Relaxed structures from a DFT study of H at the Σ11 (113)[1-10] symmetric tilt grain boundary in fcc Ir

They can include metastable forms and reference structures, such as a clean host or a free molecule. Learned potentials proposed many of the starting structures, and made any amorphous part.

A periodic cell (HIr154), relaxed in r2SCAN with the first 21 atoms held:
155
Lattice="9.5158 -4.5086 0 0 9.0173 0 0 0 25.7641" pbc="T T T"
Ir 7.477 -2.276 0
Ir 0.68 2.233 0
Ir 3.399 2.233 0
Ir 6.117 2.233 0
Ir 8.836 2.233 0
Ir 2.039 6.741 0
Ir 4.758 6.741 0
Ir 2.039 0.203 1.291
Ir 4.758 0.203 1.291
Ir 7.477 0.203 1.291
Ir 0.68 4.712 1.291
Ir 3.399 4.712 1.291
Ir 6.117 4.712 1.291
Ir 8.836 4.712 1.291
Ir 2.039 0.203 24.473
Ir 4.758 0.203 24.473
Ir 7.477 0.203 24.473
Ir 0.68 4.712 24.473
Ir 3.399 4.712 24.473
Ir 6.117 4.712 24.473
Ir 8.836 4.712 24.473
Ir 6.12 -1.839 2.34
Ir 8.839 -1.839 2.341
Ir 2.042 2.67 2.341
Ir 4.76 2.67 2.341
Ir 7.479 2.67 2.34
Ir 0.682 7.179 2.341
Ir 3.401 7.179 2.341
Ir 0.678 0.621 3.555
Ir 3.397 0.622 3.555
Ir 6.116 0.621 3.554
Ir 8.835 0.621 3.555
Ir 2.038 5.13 3.555
Ir 4.756 5.131 3.554
Ir 7.475 5.13 3.554
Ir 4.758 -1.435 4.691
Ir 7.476 -1.435 4.692
Ir 0.679 3.074 4.692
Ir 3.398 3.074 4.692
Ir 6.115 3.073 4.691
Ir 8.835 3.073 4.691
Ir 2.039 7.582 4.691
Ir 8.838 -3.481 5.861
Ir 2.041 1.028 5.861
Ir 4.76 1.028 5.862
Ir 7.478 1.028 5.861
Ir 0.682 5.537 5.861
Ir 3.401 5.537 5.861
Ir 6.119 5.537 5.862
Ir 3.399 -1.022 7.01
Ir 6.118 -1.021 7.012
Ir 8.836 -1.022 7.012
Ir 2.038 3.487 7.012
Ir 4.756 3.488 7.013
Ir 7.473 3.486 7.008
Ir 0.678 7.994 7.011
Ir 7.478 -3.067 8.182
Ir 0.682 1.439 8.181
Ir 3.401 1.441 8.182
Ir 6.12 1.442 8.182
Ir 8.836 1.441 8.18
Ir 2.042 5.948 8.18
Ir 4.761 5.95 8.183
Ir 2.048 -0.618 9.31
Ir 4.764 -0.614 9.317
Ir 7.477 -0.614 9.32
Ir 0.682 3.892 9.32
Ir 3.403 3.894 9.32
Ir 6.119 3.895 9.32
Ir 8.832 3.895 9.309
Ir 6.117 -2.664 10.538
Ir 8.828 -2.661 10.523
Ir 4.759 1.845 10.536
Ir 7.473 1.848 10.535
Ir 2.045 1.85 10.515
Ir 0.678 6.343 10.523
Ir 3.401 6.355 10.533
Ir 0.671 -0.243 11.556
Ir 3.411 -0.203 11.584
Ir 6.116 -0.195 11.589
Ir 8.831 -0.19 11.583
Ir 2.045 4.32 11.584
Ir 4.761 4.315 11.589
Ir 7.478 4.313 11.589
Ir 4.766 -2.228 12.88
Ir 7.485 -2.225 12.88
H 1.365 0.744 12.884
Ir 3.413 2.295 12.88
Ir 6.118 2.282 12.88
Ir 8.837 2.275 12.88
Ir 0.675 2.363 12.879
Ir 2.048 6.778 12.88
Ir 0.675 -0.248 14.208
Ir 3.414 -0.206 14.179
Ir 6.12 -0.198 14.174
Ir 8.834 -0.193 14.181
Ir 2.049 4.317 14.18
Ir 4.765 4.311 14.174
Ir 7.481 4.31 14.175
Ir 6.12 -2.666 15.224
Ir 8.831 -2.663 15.239
Ir 2.048 1.848 15.247
Ir 4.761 1.842 15.226
Ir 7.476 1.846 15.228
Ir 0.681 6.34 15.24
Ir 3.404 6.352 15.229
Ir 4.765 -0.615 16.447
Ir 7.478 -0.615 16.443
Ir 0.682 3.891 16.443
Ir 3.404 3.894 16.443
Ir 6.119 3.894 16.443
Ir 2.048 -0.619 16.453
Ir 8.832 3.895 16.454
Ir 7.478 -3.068 17.581
Ir 0.681 1.438 17.581
Ir 3.401 1.44 17.581
Ir 6.119 1.442 17.58
Ir 8.836 1.44 17.583
Ir 2.041 5.947 17.583
Ir 4.76 5.949 17.58
Ir 3.401 -1.023 18.753
Ir 6.12 -1.022 18.752
Ir 8.838 -1.023 18.751
Ir 2.04 3.485 18.752
Ir 4.759 3.487 18.751
Ir 7.475 3.485 18.756
Ir 0.681 7.993 18.753
Ir 8.839 -3.481 19.902
Ir 2.042 1.027 19.902
Ir 4.76 1.027 19.901
Ir 7.479 1.027 19.902
Ir 0.682 5.536 19.902
Ir 3.402 5.536 19.901
Ir 6.12 5.536 19.901
Ir 4.762 -1.437 21.072
Ir 7.48 -1.437 21.072
Ir 0.683 3.072 21.072
Ir 3.402 3.072 21.072
Ir 6.119 3.071 21.072
Ir 8.839 3.071 21.072
Ir 2.043 7.58 21.072
Ir 0.681 0.62 22.208
Ir 3.4 0.62 22.209
Ir 6.119 0.62 22.21
Ir 8.838 0.62 22.209
Ir 2.041 5.128 22.208
Ir 4.759 5.128 22.21
Ir 7.477 5.128 22.209
Ir 6.12 -1.838 23.423
Ir 8.838 -1.838 23.423
Ir 2.041 2.67 23.423
Ir 4.76 2.67 23.423
Ir 7.479 2.67 23.423
Ir 0.682 7.179 23.423
Ir 3.401 7.179 23.423

A periodic cell (HIr154), relaxed in r2SCAN with the first 21 atoms held:
155
Lattice="9.5158 -4.5086 0 0 9.0173 0 0 0 25.7641" pbc="T T T"
Ir 7.477 -2.276 0
Ir 0.68 2.233 0
Ir 3.399 2.233 0
Ir 6.117 2.233 0
Ir 8.836 2.233 0
Ir 2.039 6.741 0
Ir 4.758 6.741 0
Ir 2.039 0.203 1.291
Ir 4.758 0.203 1.291
Ir 7.477 0.203 1.291
Ir 0.68 4.712 1.291
Ir 3.399 4.712 1.291
Ir 6.117 4.712 1.291
Ir 8.836 4.712 1.291
Ir 2.039 0.203 24.473
Ir 4.758 0.203 24.473
Ir 7.477 0.203 24.473
Ir 0.68 4.712 24.473
Ir 3.399 4.712 24.473
Ir 6.117 4.712 24.473
Ir 8.836 4.712 24.473
Ir 6.12 -1.839 2.341
Ir 8.839 -1.839 2.341
Ir 2.042 2.67 2.341
Ir 4.76 2.67 2.341
Ir 7.479 2.67 2.341
Ir 0.682 7.179 2.341
Ir 3.401 7.178 2.341
Ir 0.678 0.621 3.555
Ir 3.397 0.621 3.555
Ir 6.117 0.621 3.554
Ir 8.835 0.621 3.555
Ir 2.038 5.13 3.555
Ir 4.756 5.13 3.555
Ir 7.474 5.129 3.554
Ir 4.758 -1.436 4.692
Ir 7.476 -1.436 4.692
Ir 0.679 3.073 4.692
Ir 3.397 3.073 4.692
Ir 6.116 3.073 4.692
Ir 8.834 3.073 4.692
Ir 2.038 7.581 4.692
Ir 8.838 -3.482 5.862
Ir 2.04 1.026 5.86
Ir 4.759 1.027 5.862
Ir 7.478 1.027 5.862
Ir 0.681 5.536 5.863
Ir 3.4 5.536 5.863
Ir 6.119 5.535 5.862
Ir 3.398 -1.024 7.012
Ir 6.118 -1.023 7.011
Ir 8.835 -1.023 7.013
Ir 2.038 3.486 7.012
Ir 4.757 3.486 7.013
Ir 7.474 3.486 7.011
Ir 0.678 7.993 7.012
Ir 7.477 -3.069 8.182
Ir 0.679 1.438 8.181
Ir 3.401 1.438 8.181
Ir 6.12 1.44 8.182
Ir 8.835 1.439 8.183
Ir 2.04 5.947 8.182
Ir 4.761 5.948 8.183
Ir 2.04 -0.622 9.316
Ir 4.763 -0.618 9.318
Ir 7.478 -0.616 9.322
Ir 0.679 3.892 9.322
Ir 3.401 3.892 9.322
Ir 6.118 3.892 9.322
Ir 8.834 3.89 9.318
Ir 6.116 -2.666 10.538
Ir 8.824 -2.667 10.526
Ir 2.038 1.849 10.485
Ir 4.766 1.841 10.526
Ir 7.475 1.843 10.538
Ir 0.676 6.348 10.533
Ir 3.398 6.348 10.534
Ir 0.665 -0.222 11.583
Ir 3.412 -0.223 11.583
Ir 6.118 -0.198 11.591
Ir 8.836 -0.199 11.59
Ir 2.038 4.321 11.588
Ir 4.757 4.31 11.59
Ir 7.475 4.31 11.591
H 2.04 1.245 12.528
Ir 4.761 -2.229 12.883
Ir 7.48 -2.23 12.88
Ir 0.647 2.287 12.893
Ir 3.437 2.286 12.893
Ir 6.12 2.278 12.88
Ir 8.838 2.279 12.884
Ir 2.042 6.788 12.883
Ir 0.675 -0.212 14.185
Ir 3.409 -0.212 14.185
Ir 6.12 -0.199 14.174
Ir 8.837 -0.193 14.178
Ir 2.042 4.317 14.177
Ir 4.762 4.315 14.178
Ir 7.479 4.31 14.174
Ir 6.119 -2.664 15.227
Ir 8.831 -2.666 15.237
Ir 2.04 1.843 15.248
Ir 4.764 1.842 15.237
Ir 7.476 1.845 15.228
Ir 0.68 6.348 15.23
Ir 3.4 6.348 15.229
Ir 2.041 -0.618 16.445
Ir 4.762 -0.616 16.446
Ir 7.478 -0.615 16.442
Ir 0.681 3.892 16.442
Ir 3.401 3.892 16.442
Ir 6.12 3.894 16.442
Ir 8.835 3.892 16.445
Ir 7.477 -3.067 17.581
Ir 0.679 1.44 17.582
Ir 3.4 1.44 17.581
Ir 6.118 1.442 17.581
Ir 8.836 1.441 17.581
Ir 2.039 5.949 17.581
Ir 4.759 5.95 17.581
Ir 3.4 -1.023 18.752
Ir 6.119 -1.022 18.752
Ir 8.837 -1.022 18.751
Ir 2.04 3.486 18.751
Ir 4.759 3.486 18.751
Ir 7.478 3.486 18.752
Ir 0.681 7.994 18.752
Ir 8.838 -3.482 19.901
Ir 2.041 1.027 19.901
Ir 4.76 1.027 19.901
Ir 7.479 1.027 19.902
Ir 0.681 5.536 19.901
Ir 3.401 5.536 19.901
Ir 6.119 5.536 19.902
Ir 4.761 -1.437 21.072
Ir 7.479 -1.437 21.072
Ir 0.682 3.072 21.071
Ir 3.401 3.072 21.071
Ir 6.119 3.072 21.072
Ir 8.838 3.072 21.072
Ir 2.042 7.581 21.071
Ir 0.68 0.62 22.208
Ir 3.4 0.62 22.208
Ir 6.119 0.62 22.209
Ir 8.838 0.62 22.209
Ir 2.04 5.129 22.208
Ir 4.759 5.129 22.209
Ir 7.477 5.128 22.209
Ir 6.119 -1.838 23.422
Ir 8.838 -1.838 23.423
Ir 2.041 2.67 23.423
Ir 4.76 2.67 23.423
Ir 7.479 2.671 23.423
Ir 0.682 7.179 23.423
Ir 3.4 7.179 23.423

A periodic cell (HIr154), relaxed in r2SCAN with the first 21 atoms held:
155
Lattice="9.5158 -4.5086 0 0 9.0173 0 0 0 25.7641" pbc="T T T"
Ir 7.477 -2.276 0
Ir 0.68 2.233 0
Ir 3.399 2.233 0
Ir 6.117 2.233 0
Ir 8.836 2.233 0
Ir 2.039 6.741 0
Ir 4.758 6.741 0
Ir 2.039 0.203 1.291
Ir 4.758 0.203 1.291
Ir 7.477 0.203 1.291
Ir 0.68 4.712 1.291
Ir 3.399 4.712 1.291
Ir 6.117 4.712 1.291
Ir 8.836 4.712 1.291
Ir 2.039 0.203 24.473
Ir 4.758 0.203 24.473
Ir 7.477 0.203 24.473
Ir 0.68 4.712 24.473
Ir 3.399 4.712 24.473
Ir 6.117 4.712 24.473
Ir 8.836 4.712 24.473
Ir 6.119 -1.839 2.341
Ir 8.838 -1.839 2.341
Ir 2.041 2.67 2.341
Ir 4.76 2.67 2.341
Ir 7.479 2.67 2.341
Ir 0.682 7.178 2.341
Ir 3.401 7.179 2.341
Ir 0.678 0.621 3.555
Ir 3.397 0.621 3.555
Ir 6.116 0.621 3.555
Ir 8.835 0.621 3.555
Ir 2.038 5.13 3.556
Ir 4.756 5.13 3.555
Ir 7.475 5.13 3.555
Ir 4.756 -1.436 4.692
Ir 7.475 -1.436 4.692
Ir 0.679 3.073 4.692
Ir 3.398 3.073 4.692
Ir 6.117 3.073 4.692
Ir 8.835 3.073 4.693
Ir 2.038 7.582 4.693
Ir 8.837 -3.481 5.862
Ir 2.041 1.028 5.862
Ir 4.76 1.027 5.861
Ir 7.478 1.027 5.862
Ir 0.681 5.536 5.862
Ir 3.4 5.536 5.862
Ir 6.118 5.536 5.861
Ir 3.397 -1.022 7.013
Ir 6.114 -1.022 7.01
Ir 8.834 -1.022 7.013
Ir 2.038 3.486 7.013
Ir 4.759 3.486 7.01
Ir 7.476 3.487 7.013
Ir 0.678 7.995 7.013
Ir 7.476 -3.068 8.182
Ir 0.681 1.439 8.182
Ir 3.401 1.44 8.181
Ir 6.117 1.44 8.182
Ir 8.837 1.441 8.184
Ir 2.041 5.949 8.184
Ir 4.76 5.949 8.182
Ir 2.042 -0.617 9.321
Ir 4.759 -0.617 9.322
Ir 7.474 -0.616 9.315
Ir 0.681 3.891 9.314
Ir 3.404 3.892 9.314
Ir 6.119 3.892 9.321
Ir 8.836 3.892 9.321
Ir 6.116 -2.665 10.536
Ir 8.832 -2.668 10.53
Ir 2.04 1.84 10.529
Ir 4.756 1.843 10.536
Ir 7.469 1.847 10.531
Ir 0.678 6.36 10.529
Ir 3.402 6.356 10.531
Ir 0.679 -0.197 11.586
Ir 3.401 -0.197 11.589
Ir 6.117 -0.198 11.589
Ir 8.814 -0.199 11.575
Ir 2.06 4.308 11.574
Ir 4.757 4.311 11.589
Ir 7.473 4.311 11.589
Ir 4.759 -2.229 12.88
Ir 7.476 -2.235 12.88
Ir 0.682 2.214 12.88
Ir 3.406 2.272 12.88
Ir 6.122 2.28 12.88
Ir 8.83 2.305 12.88
H 0.689 4.484 12.879
Ir 2.05 6.813 12.88
Ir 0.682 -0.2 14.178
Ir 3.404 -0.2 14.175
Ir 6.12 -0.201 14.174
Ir 8.818 -0.204 14.189
Ir 2.064 4.306 14.189
Ir 4.761 4.308 14.174
Ir 7.477 4.309 14.175
Ir 6.119 -2.667 15.226
Ir 8.835 -2.671 15.233
Ir 2.043 1.838 15.233
Ir 4.758 1.841 15.226
Ir 7.473 1.845 15.231
Ir 0.68 6.358 15.232
Ir 3.405 6.353 15.232
Ir 2.042 -0.617 16.442
Ir 4.76 -0.618 16.442
Ir 7.474 -0.616 16.449
Ir 0.682 3.89 16.449
Ir 3.404 3.892 16.449
Ir 6.12 3.891 16.442
Ir 8.837 3.892 16.442
Ir 7.476 -3.069 17.581
Ir 0.68 1.439 17.581
Ir 3.4 1.44 17.581
Ir 6.117 1.44 17.581
Ir 8.836 1.44 17.579
Ir 2.04 5.949 17.579
Ir 4.759 5.949 17.581
Ir 3.399 -1.023 18.751
Ir 6.117 -1.024 18.754
Ir 8.837 -1.024 18.75
Ir 2.041 3.485 18.75
Ir 4.761 3.485 18.753
Ir 7.478 3.486 18.751
Ir 0.681 7.994 18.75
Ir 8.838 -3.482 19.901
Ir 2.041 1.027 19.901
Ir 4.76 1.026 19.902
Ir 7.479 1.027 19.901
Ir 0.682 5.535 19.901
Ir 3.4 5.535 19.901
Ir 6.119 5.535 19.902
Ir 4.76 -1.437 21.072
Ir 7.479 -1.437 21.072
Ir 0.682 3.071 21.071
Ir 3.401 3.071 21.072
Ir 6.12 3.071 21.072
Ir 8.839 3.072 21.071
Ir 2.042 7.58 21.071
Ir 0.681 0.62 22.208
Ir 3.399 0.62 22.209
Ir 6.119 0.619 22.209
Ir 8.838 0.62 22.208
Ir 2.04 5.128 22.208
Ir 4.759 5.128 22.209
Ir 7.478 5.128 22.209
Ir 6.119 -1.838 23.423
Ir 8.838 -1.838 23.423
Ir 2.041 2.67 23.423
Ir 4.76 2.67 23.423
Ir 7.479 2.67 23.423
Ir 0.682 7.179 23.423
Ir 3.401 7.179 23.423

A periodic cell (HIr154), relaxed in r2SCAN with the first 21 atoms held:
155
Lattice="9.5158 -4.5086 0 0 9.0173 0 0 0 25.7641" pbc="T T T"
Ir 7.477 -2.276 0
Ir 0.68 2.233 0
Ir 3.399 2.233 0
Ir 6.117 2.233 0
Ir 8.836 2.233 0
Ir 2.039 6.741 0
Ir 4.758 6.741 0
Ir 2.039 0.203 1.291
Ir 4.758 0.203 1.291
Ir 7.477 0.203 1.291
Ir 0.68 4.712 1.291
Ir 3.399 4.712 1.291
Ir 6.117 4.712 1.291
Ir 8.836 4.712 1.291
Ir 2.039 0.203 24.473
Ir 4.758 0.203 24.473
Ir 7.477 0.203 24.473
Ir 0.68 4.712 24.473
Ir 3.399 4.712 24.473
Ir 6.117 4.712 24.473
Ir 8.836 4.712 24.473
Ir 6.119 -1.838 2.34
Ir 8.838 -1.838 2.341
Ir 2.042 2.671 2.341
Ir 4.761 2.67 2.34
Ir 7.479 2.671 2.341
Ir 0.682 7.179 2.341
Ir 3.401 7.18 2.341
Ir 0.678 0.623 3.555
Ir 3.398 0.623 3.555
Ir 6.117 0.623 3.554
Ir 8.835 0.623 3.555
Ir 2.038 5.132 3.555
Ir 4.756 5.131 3.554
Ir 7.475 5.131 3.555
Ir 4.757 -1.433 4.692
Ir 7.476 -1.433 4.692
Ir 0.679 3.075 4.691
Ir 3.397 3.076 4.692
Ir 6.116 3.076 4.692
Ir 8.835 3.075 4.692
Ir 2.038 7.584 4.692
Ir 8.837 -3.48 5.86
Ir 2.041 1.029 5.86
Ir 4.759 1.031 5.862
Ir 7.478 1.03 5.861
Ir 0.681 5.539 5.861
Ir 3.4 5.539 5.861
Ir 6.119 5.54 5.863
Ir 3.398 -1.019 7.011
Ir 6.115 -1.018 7.011
Ir 8.834 -1.02 7.013
Ir 2.038 3.489 7.013
Ir 4.758 3.491 7.01
Ir 7.475 3.49 7.011
Ir 0.679 7.997 7.012
Ir 7.476 -3.064 8.182
Ir 0.681 1.44 8.176
Ir 3.401 1.444 8.182
Ir 6.118 1.446 8.181
Ir 8.835 1.446 8.182
Ir 2.043 5.955 8.182
Ir 4.759 5.954 8.181
Ir 2.041 -0.612 9.322
Ir 4.759 -0.615 9.323
Ir 7.468 -0.613 9.315
Ir 0.681 3.907 9.294
Ir 3.41 3.896 9.315
Ir 6.119 3.894 9.322
Ir 8.836 3.896 9.322
Ir 6.114 -2.662 10.538
Ir 8.812 -2.684 10.515
Ir 2.06 1.825 10.515
Ir 4.757 1.847 10.538
Ir 7.471 1.849 10.53
Ir 0.678 6.365 10.527
Ir 3.401 6.357 10.53
H 0.67 3.139 11.396
Ir 0.679 -0.208 11.591
Ir 3.4 -0.195 11.595
Ir 6.113 -0.196 11.592
Ir 8.798 -0.155 11.604
Ir 4.761 4.312 11.593
Ir 7.474 4.313 11.595
Ir 2.074 4.351 11.603
Ir 4.761 -2.229 12.882
Ir 7.468 -2.238 12.888
Ir 3.413 2.271 12.887
Ir 6.12 2.28 12.882
Ir 8.839 2.283 12.882
Ir 2.042 6.792 12.883
Ir 0.684 2.222 12.951
Ir 0.683 -0.203 14.179
Ir 3.403 -0.207 14.177
Ir 6.12 -0.206 14.176
Ir 8.835 -0.208 14.183
Ir 2.045 4.301 14.183
Ir 4.761 4.303 14.176
Ir 7.478 4.301 14.177
Ir 6.117 -2.672 15.23
Ir 8.831 -2.674 15.24
Ir 2.047 1.835 15.241
Ir 4.76 1.837 15.23
Ir 7.477 1.836 15.227
Ir 0.681 6.344 15.227
Ir 3.4 6.345 15.227
Ir 2.042 -0.623 16.444
Ir 4.76 -0.621 16.443
Ir 7.478 -0.621 16.445
Ir 0.682 3.887 16.445
Ir 3.401 3.888 16.445
Ir 6.119 3.888 16.443
Ir 8.837 3.886 16.444
Ir 7.475 -3.073 17.584
Ir 0.68 1.435 17.584
Ir 3.401 1.435 17.584
Ir 6.118 1.437 17.58
Ir 8.836 1.436 17.58
Ir 2.04 5.945 17.58
Ir 4.758 5.945 17.58
Ir 3.4 -1.027 18.751
Ir 6.118 -1.027 18.752
Ir 8.837 -1.027 18.752
Ir 2.04 3.482 18.752
Ir 4.759 3.482 18.752
Ir 7.478 3.482 18.751
Ir 0.681 7.99 18.75
Ir 8.837 -3.485 19.902
Ir 2.042 1.024 19.902
Ir 4.761 1.023 19.903
Ir 7.479 1.024 19.901
Ir 0.682 5.533 19.901
Ir 3.4 5.533 19.901
Ir 6.118 5.532 19.903
Ir 4.76 -1.439 21.072
Ir 7.479 -1.439 21.072
Ir 0.682 3.069 21.072
Ir 3.401 3.069 21.072
Ir 6.12 3.069 21.072
Ir 8.839 3.069 21.071
Ir 2.041 7.578 21.071
Ir 0.681 0.618 22.209
Ir 3.399 0.618 22.209
Ir 6.119 0.618 22.209
Ir 8.838 0.618 22.208
Ir 2.04 5.127 22.208
Ir 4.759 5.127 22.209
Ir 7.478 5.127 22.209
Ir 6.119 -1.839 23.423
Ir 8.838 -1.839 23.423
Ir 2.041 2.669 23.423
Ir 4.76 2.669 23.423
Ir 7.479 2.669 23.423
Ir 0.682 7.178 23.423
Ir 3.4 7.178 23.423

A periodic cell (HIr154), relaxed in r2SCAN with the first 21 atoms held:
155
Lattice="9.5158 -4.5086 0 0 9.0173 0 0 0 25.7641" pbc="T T T"
Ir 7.477 -2.276 0
Ir 0.68 2.233 0
Ir 3.399 2.233 0
Ir 6.117 2.233 0
Ir 8.836 2.233 0
Ir 2.039 6.741 0
Ir 4.758 6.741 0
Ir 2.039 0.203 1.291
Ir 4.758 0.203 1.291
Ir 7.477 0.203 1.291
Ir 0.68 4.712 1.291
Ir 3.399 4.712 1.291
Ir 6.117 4.712 1.291
Ir 8.836 4.712 1.291
Ir 2.039 0.203 24.473
Ir 4.758 0.203 24.473
Ir 7.477 0.203 24.473
Ir 0.68 4.712 24.473
Ir 3.399 4.712 24.473
Ir 6.117 4.712 24.473
Ir 8.836 4.712 24.473
Ir 6.12 -1.838 2.341
Ir 8.839 -1.838 2.342
Ir 2.042 2.67 2.34
Ir 4.761 2.671 2.342
Ir 7.479 2.671 2.341
Ir 0.682 7.179 2.342
Ir 3.401 7.179 2.341
Ir 0.677 0.62 3.554
Ir 3.398 0.62 3.554
Ir 6.117 0.622 3.555
Ir 8.834 0.622 3.555
Ir 2.038 5.13 3.555
Ir 4.757 5.131 3.555
Ir 7.475 5.131 3.556
Ir 4.758 -1.436 4.693
Ir 7.475 -1.435 4.693
Ir 0.677 3.071 4.691
Ir 3.399 3.071 4.691
Ir 6.117 3.074 4.693
Ir 8.834 3.073 4.693
Ir 2.038 7.581 4.693
Ir 8.835 -3.482 5.861
Ir 2.04 1.021 5.854
Ir 4.762 1.027 5.86
Ir 7.479 1.029 5.862
Ir 0.679 5.537 5.863
Ir 3.402 5.537 5.864
Ir 6.118 5.538 5.862
Ir 3.398 -1.025 7.016
Ir 6.116 -1.024 7.016
Ir 8.827 -1.019 7.011
Ir 2.038 3.503 6.985
Ir 4.765 3.49 7.011
Ir 7.475 3.485 7.016
Ir 0.678 7.993 7.016
Ir 7.475 -3.068 8.188
Ir 0.647 1.414 8.172
Ir 3.434 1.413 8.171
Ir 6.122 1.441 8.188
Ir 8.835 1.44 8.185
Ir 4.762 5.949 8.186
Ir 2.04 5.956 8.184
H 2.047 2.536 8.863
Ir 2.04 -0.628 9.332
Ir 4.763 -0.62 9.33
Ir 7.476 -0.619 9.328
Ir 0.652 3.921 9.335
Ir 3.428 3.921 9.335
Ir 6.121 3.89 9.328
Ir 8.834 3.888 9.33
Ir 6.116 -2.666 10.543
Ir 7.475 1.842 10.543
Ir 0.676 6.35 10.545
Ir 3.398 6.351 10.545
Ir 8.824 -2.669 10.55
Ir 2.037 1.825 10.601
Ir 4.766 1.839 10.55
Ir 0.674 -0.206 11.598
Ir 3.403 -0.206 11.599
Ir 6.117 -0.203 11.598
Ir 8.832 -0.201 11.601
Ir 2.038 4.319 11.607
Ir 4.761 4.308 11.601
Ir 7.476 4.306 11.599
Ir 4.762 -2.231 12.888
Ir 7.478 -2.231 12.888
Ir 0.678 2.28 12.893
Ir 3.406 2.28 12.893
Ir 6.121 2.278 12.888
Ir 8.837 2.278 12.888
Ir 2.042 6.787 12.888
Ir 0.682 -0.202 14.179
Ir 3.402 -0.202 14.179
Ir 6.12 -0.201 14.179
Ir 8.838 -0.2 14.18
Ir 2.042 4.308 14.182
Ir 4.761 4.309 14.18
Ir 7.479 4.307 14.179
Ir 6.118 -2.668 15.23
Ir 8.837 -2.668 15.23
Ir 2.04 1.84 15.231
Ir 4.759 1.841 15.231
Ir 7.477 1.841 15.23
Ir 0.68 6.349 15.231
Ir 3.399 6.349 15.231
Ir 2.041 -0.617 16.444
Ir 4.76 -0.617 16.444
Ir 7.479 -0.617 16.444
Ir 0.682 3.892 16.445
Ir 3.4 3.891 16.445
Ir 6.119 3.892 16.444
Ir 8.838 3.892 16.444
Ir 7.476 -3.069 17.582
Ir 0.68 1.44 17.581
Ir 3.399 1.44 17.581
Ir 6.118 1.44 17.582
Ir 8.836 1.44 17.582
Ir 2.039 5.949 17.581
Ir 4.758 5.948 17.582
Ir 3.4 -1.024 18.751
Ir 6.118 -1.024 18.751
Ir 8.837 -1.024 18.752
Ir 2.04 3.485 18.752
Ir 4.759 3.485 18.752
Ir 7.478 3.485 18.751
Ir 0.681 7.993 18.752
Ir 8.838 -3.482 19.902
Ir 2.041 1.026 19.901
Ir 4.76 1.026 19.902
Ir 7.479 1.026 19.902
Ir 0.682 5.535 19.902
Ir 3.401 5.535 19.902
Ir 6.119 5.535 19.902
Ir 4.76 -1.437 21.072
Ir 7.479 -1.437 21.072
Ir 0.682 3.071 21.072
Ir 3.401 3.071 21.072
Ir 6.12 3.071 21.072
Ir 8.839 3.071 21.072
Ir 2.042 7.58 21.072
Ir 0.681 0.62 22.208
Ir 3.4 0.62 22.208
Ir 6.118 0.619 22.209
Ir 8.838 0.619 22.209
Ir 2.041 5.128 22.208
Ir 4.759 5.128 22.208
Ir 7.478 5.128 22.209
Ir 6.119 -1.838 23.423
Ir 8.838 -1.838 23.423
Ir 2.041 2.67 23.423
Ir 4.76 2.67 23.423
Ir 7.479 2.67 23.423
Ir 0.682 7.179 23.423
Ir 3.401 7.179 23.423
